Relaxed surfaces of Cu2BeSiTe4 (I-42m)

Miller indices refer to the conventional cell with roughly a = 5.9 Å, c = 11.9 Å. A slab's termination, or an adsorbate's site, needn't be the most stable one. Unless it was free, the lattice is the bulk crystal's, which may come from another functional.

A (102) slab (4 Be, 8 Cu, 4 Si and 16 Te atoms), relaxed in r2SCAN+rVV10 with the first 16 atoms held:
32
Lattice="5.7848 0 0 0 16.5557 0 0 0 20.5242" pbc="T T F"
Be 0 0 9.228
Te 4.373 2.041 9.248
Cu 0 4.139 9.228
Si 0 8.278 9.228
Te 4.304 10.367 9.199
Cu 0 12.417 9.228
Te 4.373 14.515 9.207
Te 4.304 6.188 9.256
Te 1.412 0.068 11.268
Cu 2.892 2.118 11.297
Te 1.481 4.215 11.276
Be 2.892 6.257 11.297
Te 1.481 8.298 11.317
Cu 2.892 10.395 11.297
Te 1.412 12.445 11.325
Si 2.892 14.534 11.297
Te 1.351 4.124 6.946
Te 1.237 8.36 7.028
Te 1.352 12.309 6.976
Te 1.202 0.004 7.069
Cu 2.426 6.252 7.649
Si 2.402 2.068 7.718
Be 2.433 10.386 7.695
Cu 2.364 14.436 7.726
Si 5.294 4.189 12.806
Cu 5.256 8.376 12.798
Be 5.325 12.426 12.829
Cu 5.319 0.005 12.876
Te 4.095 6.253 13.455
Te 4.244 10.503 13.548
Te 4.13 14.452 13.496
Te 4.243 2.133 13.578

A (102) slab with O added as an adsorbate (4 Be, 8 Cu, 1 O, 4 Si and 16 Te atoms, net moment 1.3 μB), relaxed in r2SCAN+rVV10 with the first 16 atoms held:
33
Lattice="5.7848 0 0 0 16.5557 0 0 0 20.5242" pbc="T T F"
Te 1.351 4.124 5.696
Te 1.352 12.309 5.726
Te 1.202 0.004 5.819
Te 1.237 8.36 5.778
Cu 2.426 6.252 6.399
Be 2.433 10.386 6.445
Si 2.402 2.068 6.468
Cu 2.364 14.436 6.476
Te 4.304 10.367 7.949
Be 0 0 7.978
Te 4.373 2.041 7.998
Cu 0 4.139 7.978
Te 4.304 6.188 8.006
Si 0 8.278 7.978
Cu 0 12.417 7.978
Te 4.373 14.515 7.957
Te 1.447 0.141 10.038
Te 1.457 8.31 10.05
Te 1.476 12.396 10.038
Si 2.872 14.549 10.038
Te 1.358 4.097 10.121
Cu 3.028 10.34 10.175
O 4.175 4.026 10.4
Be 3.424 5.362 10.397
Cu 3.091 2.124 10.499
Be 5.383 12.453 11.497
Cu 5.346 0.068 11.646
Cu 5.317 8.165 11.577
Si 5.165 4.062 11.698
Te 4.478 10.438 12.249
Te 4.183 14.437 12.19
Te 4.161 6.216 12.632
Te 4.409 1.992 12.886

A (102) slab with O added as an adsorbate (4 Be, 8 Cu, 1 O, 4 Si and 16 Te atoms), relaxed in r2SCAN+rVV10 with the first 16 atoms held:
33
Lattice="5.7848 0 0 0 16.5557 0 0 0 20.5242" pbc="T T F"
Te 1.351 4.124 5.696
Te 1.352 12.309 5.726
Te 1.202 0.004 5.819
Te 1.237 8.36 5.778
Cu 2.426 6.252 6.399
Be 2.433 10.386 6.445
Si 2.402 2.068 6.468
Cu 2.364 14.436 6.476
Te 4.304 10.367 7.949
Be 0 0 7.978
Te 4.373 2.041 7.998
Cu 0 4.139 7.978
Te 4.304 6.188 8.006
Si 0 8.278 7.978
Cu 0 12.417 7.978
Te 4.373 14.515 7.957
Te 1.52 0.159 10.016
Te 1.543 12.457 10.022
Te 1.399 4.109 10.079
Be 2.747 6.293 10.051
Te 1.378 8.325 10.102
Si 2.942 14.552 10.053
Cu 3.076 10.293 10.22
Cu 3.213 2.25 10.367
Si 4.871 3.866 11.203
Cu 5.055 8.164 11.473
Cu 5.454 0.01 11.642
Be 5.67 12.572 11.779
Te 3.957 6.038 12.13
Te 4.198 14.475 12.235
Te 4.015 10.114 12.544
O 5.582 11.295 12.457
Te 4.378 1.978 12.703

A (102) slab with O added as an adsorbate (4 Be, 8 Cu, 1 O, 4 Si and 16 Te atoms), relaxed in r2SCAN+rVV10 with the first 16 atoms held:
33
Lattice="5.7848 0 0 0 16.5557 0 0 0 20.5242" pbc="T T F"
Te 1.351 4.124 5.696
Te 1.352 12.309 5.726
Te 1.202 0.004 5.819
Te 1.237 8.36 5.778
Cu 2.426 6.252 6.399
Be 2.433 10.386 6.445
Si 2.402 2.068 6.468
Cu 2.364 14.436 6.476
Te 4.304 10.367 7.949
Be 0 0 7.978
Te 4.373 2.041 7.998
Cu 0 4.139 7.978
Te 4.304 6.188 8.006
Si 0 8.278 7.978
Cu 0 12.417 7.978
Te 4.373 14.515 7.957
Te 1.661 4.203 9.797
Te 1.449 0.23 10.037
Be 2.809 6.358 10.043
Si 2.841 14.567 10.042
Te 1.419 8.348 10.091
Te 1.443 12.421 10.066
Cu 3.072 10.394 10.22
Cu 3.259 2.31 10.414
O 0.555 3.961 11.445
Be 5.322 12.364 11.529
Cu 5.327 0.05 11.637
Si 4.73 3.874 11.646
Cu 5.169 8.19 11.576
Te 3.811 6.162 12.231
Te 4.162 14.419 12.176
Te 4.372 10.419 12.399
Te 4.026 1.846 12.842

A (102) slab with O added as an adsorbate (4 Be, 8 Cu, 1 O, 4 Si and 16 Te atoms), relaxed in r2SCAN+rVV10 with the first 16 atoms held:
33
Lattice="5.7848 0 0 0 16.5557 0 0 0 20.5242" pbc="T T F"
Te 1.351 4.124 5.696
Te 1.352 12.309 5.726
Te 1.202 0.004 5.819
Te 1.237 8.36 5.778
Cu 2.426 6.252 6.399
Be 2.433 10.386 6.445
Si 2.402 2.068 6.468
Cu 2.364 14.436 6.476
Te 4.304 10.367 7.949
Be 0 0 7.978
Te 4.373 2.041 7.998
Cu 0 4.139 7.978
Te 4.304 6.188 8.006
Si 0 8.278 7.978
Cu 0 12.417 7.978
Te 4.373 14.515 7.957
Te 1.415 16.544 9.943
Te 1.556 4.25 9.989
Be 2.886 6.409 10.028
Te 1.514 8.474 10.094
Cu 2.918 2.041 10.161
Te 1.109 12.48 10.204
Si 3.226 13.868 10.239
Cu 3.024 10.604 10.32
O 3.984 12.382 10.41
Si 5.323 4.214 11.448
Cu 5.338 0.077 11.554
Cu 5.321 8.491 11.598
Be 4.822 12.327 11.701
Te 4.174 6.305 12.128
Te 4.308 2.207 12.365
Te 4.049 14.682 12.466
Te 4.108 10.277 12.762

A (102) slab with O added as an adsorbate (4 Be, 8 Cu, 1 O, 4 Si and 16 Te atoms), relaxed in r2SCAN+rVV10 with the first 16 atoms held:
33
Lattice="5.7848 0 0 0 16.5557 0 0 0 20.5242" pbc="T T F"
Te 1.351 4.124 5.696
Te 1.352 12.309 5.726
Te 1.202 0.004 5.819
Te 1.237 8.36 5.778
Cu 2.426 6.252 6.399
Be 2.433 10.386 6.445
Si 2.402 2.068 6.468
Cu 2.364 14.436 6.476
Te 4.304 10.367 7.949
Be 0 0 7.978
Te 4.373 2.041 7.998
Cu 0 4.139 7.978
Te 4.304 6.188 8.006
Si 0 8.278 7.978
Cu 0 12.417 7.978
Te 4.373 14.515 7.957
Te 1.53 0.165 10.009
Si 2.892 14.523 10.048
Te 1.471 4.153 10.099
Be 2.85 6.479 10.147
Te 1.293 8.384 10.12
Te 1.461 12.399 10.056
Cu 3.063 10.343 10.237
Cu 3.245 2.254 10.418
Cu 4.776 8.562 11.191
Si 4.968 3.728 11.275
O 3.751 6.851 11.302
Be 5.38 12.416 11.565
Cu 5.498 16.456 11.637
Te 4.182 14.416 12.218
Te 4.287 10.593 12.481
Te 4.225 5.565 12.749
Te 4.418 1.824 12.756

A (102) slab (4 Be, 8 Cu, 4 Si and 16 Te atoms), relaxed in r2SCAN+rVV10 with the first 16 atoms held:
32
Lattice="5.7848 0 0 0 16.5557 0 0 0 20.5242" pbc="T T F"
Te 1.351 4.124 5.696
Te 1.352 12.309 5.726
Te 1.202 0.004 5.819
Te 1.237 8.36 5.778
Cu 2.426 6.252 6.399
Be 2.433 10.386 6.445
Si 2.402 2.068 6.468
Cu 2.364 14.436 6.476
Te 4.304 10.367 7.949
Be 0 0 7.978
Te 4.373 2.041 7.998
Cu 0 4.139 7.978
Te 4.304 6.188 8.006
Si 0 8.278 7.978
Cu 0 12.417 7.978
Te 4.373 14.515 7.957
Te 1.514 0.181 10.022
Be 2.783 6.312 10.048
Te 1.417 4.146 10.073
Te 1.453 8.345 10.064
Te 1.458 12.403 10.065
Si 2.882 14.534 10.053
Cu 3.101 10.384 10.228
Cu 3.241 2.303 10.393
Si 4.901 3.93 11.238
Cu 5.211 8.259 11.53
Cu 5.416 0.002 11.618
Be 5.361 12.363 11.564
Te 4.002 6.141 12.131
Te 4.198 14.425 12.196
Te 4.361 10.433 12.428
Te 4.415 2.01 12.715

A (102) slab (4 Be, 8 Cu, 4 Si and 16 Te atoms), relaxed in HSE06+D4 with the first 16 atoms held:
32
Lattice="5.7848 0 0 0 16.5557 0 0 0 20.5242" pbc="T T F"
Te 1.351 4.124 5.696
Te 1.352 12.309 5.726
Te 1.202 0.004 5.819
Te 1.237 8.36 5.778
Cu 2.426 6.252 6.399
Be 2.433 10.386 6.445
Si 2.402 2.068 6.468
Cu 2.364 14.436 6.476
Te 4.304 10.367 7.949
Be 0 0 7.978
Te 4.373 2.041 7.998
Cu 0 4.139 7.978
Te 4.304 6.188 8.006
Si 0 8.278 7.978
Cu 0 12.417 7.978
Te 4.373 14.515 7.957
Te 1.466 0.109 9.948
Te 1.547 4.214 10.006
Be 2.825 6.367 9.952
Te 1.496 8.357 10.01
Si 2.847 14.517 9.997
Te 1.439 12.426 10.084
Cu 3.144 10.444 10.248
Cu 3.076 2.132 10.266
Si 5.289 4.201 11.392
Cu 5.288 8.425 11.532
Cu 5.362 0.038 11.558
Be 5.346 12.46 11.569
Te 4.078 6.237 12.053
Te 4.12 14.485 12.148
Te 4.447 2.206 12.472
Te 4.398 10.552 12.469

A (102) slab with O added as an adsorbate (4 Be, 8 Cu, 1 O, 4 Si and 16 Te atoms, net moment 2 μB), relaxed in HSE06+D4 with the first 16 atoms held:
33
Lattice="5.7848 0 0 0 16.5557 0 0 0 20.5242" pbc="T T F"
Te 1.351 4.124 5.696
Te 1.352 12.309 5.726
Te 1.202 0.004 5.819
Te 1.237 8.36 5.778
Cu 2.426 6.252 6.399
Be 2.433 10.386 6.445
Si 2.402 2.068 6.468
Cu 2.364 14.436 6.476
Te 4.304 10.367 7.949
Be 0 0 7.978
Te 4.373 2.041 7.998
Cu 0 4.139 7.978
Te 4.304 6.188 8.006
Si 0 8.278 7.978
Cu 0 12.417 7.978
Te 4.373 14.515 7.957
Te 1.462 0.164 9.998
Te 1.473 8.304 10.005
Te 1.508 12.454 10.028
Si 2.887 14.583 10.004
Te 1.276 4.16 10.144
Cu 3.041 10.366 10.173
Be 3.377 5.382 10.319
Cu 3.031 2.21 10.439
O 4.068 3.992 10.384
Be 5.405 12.514 11.422
Cu 5.338 8.122 11.544
Cu 5.401 0.065 11.669
Si 5.071 4.066 11.678
Te 4.178 14.445 12.148
Te 4.613 10.465 12.172
Te 4.072 6.208 12.55
Te 4.406 2.006 12.871
